Relaxed structures: BaSn0.5Ge0.5O3/LaScO3 on BaSn0.5Ge0.5O3(001)

Each layer is strained to the substrate's lattice, and an alloy is one ordered cell. In a superlattice, the layers' middles were held while the interfaces relaxed.

Bulk LaScO3, strained in its (001) plane, started from a⁻a⁻c⁺ tilts (LaScO3), relaxed in r2SCAN:
{"group": "Pnma", "cell": {"a": 5.692, "b": 8.146, "c": 5.692}, "sites": [["La", "4c", 0.0392, 0.75, 0.49], ["O", "4c", 0.0289, 0.25, 0.0968], ["O", "8d", 0.2047, 0.0521, 0.7056], ["Sc", "4a", 0, 0, 0]]}

Bulk LaScO3, strained in its (001) plane, started from a⁻a⁻c⁻ tilts (LaScO3), relaxed in r2SCAN:
{"group": "C2/c", "cell": {"a": 9.951, "b": 5.692, "c": 5.692, "beta": 124.88}, "sites": [["La", "4e", 0, 0.2335, 0.25], ["O", "4e", 0, 0.3553, 0.75], ["O", "8f", 0.1896, 0.0001, 0.6895], ["Sc", "4c", 0.25, 0.25, 0]]}

A superlattice of the two layers (11 Ba, 5 Ge, 13 La, 72 O, 13 Sc and 6 Sn atoms), relaxed in r2SCAN:
120
Lattice="5.692 0 0 0 5.692 0 0.0002 0 48.5314" pbc="T T T"
O 4.072 1.224 0.045
O 4.489 4.084 0.034
O 2.738 2.855 2.028
O 0.108 0.006 2.078
Ba 5.681 2.827 2.052
Ba 2.865 5.675 2.055
O 4.338 1.368 3.993
Sn 2.836 2.841 4.042
O 4.324 4.33 3.992
Ge 0.022 5.687 4.025
O 1.382 1.345 4.07
O 1.352 4.31 4.07
Ba 5.689 2.844 6.027
Ba 2.851 5.689 6.028
O 5.668 5.69 5.963
O 2.86 2.845 6.104
Sn 0 0 8.021
O 1.475 1.475 8.021
O 4.217 1.475 8.021
Ge 2.846 2.846 8.021
O 1.475 4.217 8.021
O 4.217 4.217 8.021
Ba 2.846 0 10.026
Ba 0 2.846 10.026
O 2.846 2.846 9.951
O 0 0 10.101
Ge 0 0 12.031
O 1.371 1.371 12.031
O 4.321 1.371 12.031
Sn 2.846 2.846 12.031
O 1.371 4.321 12.031
O 4.321 4.321 12.031
O 0 0 13.961
Ba 2.846 0 14.036
Ba 0 2.846 14.036
O 2.846 2.846 14.111
Sn 5.691 0.002 16.043
O 1.464 1.484 16.037
Ge 2.834 2.852 16.031
O 1.471 4.221 16.022
O 4.212 1.48 16.067
O 4.215 4.215 16.058
Ba 2.837 0.01 18.039
O 2.791 2.864 17.964
Ba 5.684 2.854 18.046
O 0.051 5.669 18.126
O 4.327 1.393 19.952
Sn 2.848 2.862 20.024
O 4.243 4.389 20.041
Ge 5.658 0.02 20.078
O 1.413 1.318 20.155
O 1.382 4.354 20.189
O 5.456 0.032 21.939
O 2.987 2.682 22.018
La 2.885 0.115 22.056
Ba 0.014 2.886 22.08
O 1.831 4.627 23.747
O 1.179 1.679 24
Sc 2.828 2.826 24.132
Sc 0.077 5.659 24.11
O 4.017 1.115 24.316
O 4.559 3.991 24.467
O 0.515 0.081 26.142
La 5.686 2.615 26.128
O 2.354 3.047 26.147
La 2.915 5.483 26.072
O 4.025 1.162 27.707
O 4.548 3.994 27.769
Sc 2.873 2.853 28.174
Sc 0.001 5.681 28.167
O 1.178 1.682 28.562
O 1.683 4.52 28.609
La 2.79 0.221 30.198
O 3.404 2.672 30.207
La 0.068 3.069 30.189
O 5.142 5.533 30.207
O 1.171 1.681 31.814
O 1.676 4.527 31.814
Sc 0 0 32.239
Sc 2.846 2.846 32.239
O 4.017 1.165 32.664
O 4.522 4.011 32.664
O 0.551 0.165 34.276
La 5.635 2.623 34.276
O 2.295 3.011 34.276
La 2.903 5.469 34.276
O 4.017 1.165 35.888
O 4.522 4.011 35.888
Sc 0 0 36.312
Sc 2.846 2.846 36.312
O 1.171 1.681 36.737
O 1.676 4.527 36.737
La 2.789 0.223 38.349
O 3.397 2.681 38.349
La 0.057 3.069 38.349
O 5.141 5.527 38.349
O 1.172 1.682 39.954
O 1.673 4.528 39.952
Sc 5.689 0.003 40.365
Sc 2.847 2.849 40.367
O 4.02 1.173 40.799
O 4.517 4.02 40.801
O 0.548 0.169 42.389
La 5.636 2.624 42.398
O 2.295 3.017 42.388
La 2.899 5.471 42.397
O 3.992 1.145 44.032
O 4.549 3.989 44.046
Sc 0.021 0.002 44.4
Sc 2.821 2.852 44.41
O 1.135 1.715 44.812
O 1.709 4.566 44.809
La 2.821 0.22 46.447
O 3.301 2.713 46.416
La 5.68 3.038 46.447
O 5.232 5.588 46.421
O 1.229 1.592 48.12
O 1.57 4.479 48.121
Sn 5.664 0.024 48.482
Sc 2.886 2.879 48.475
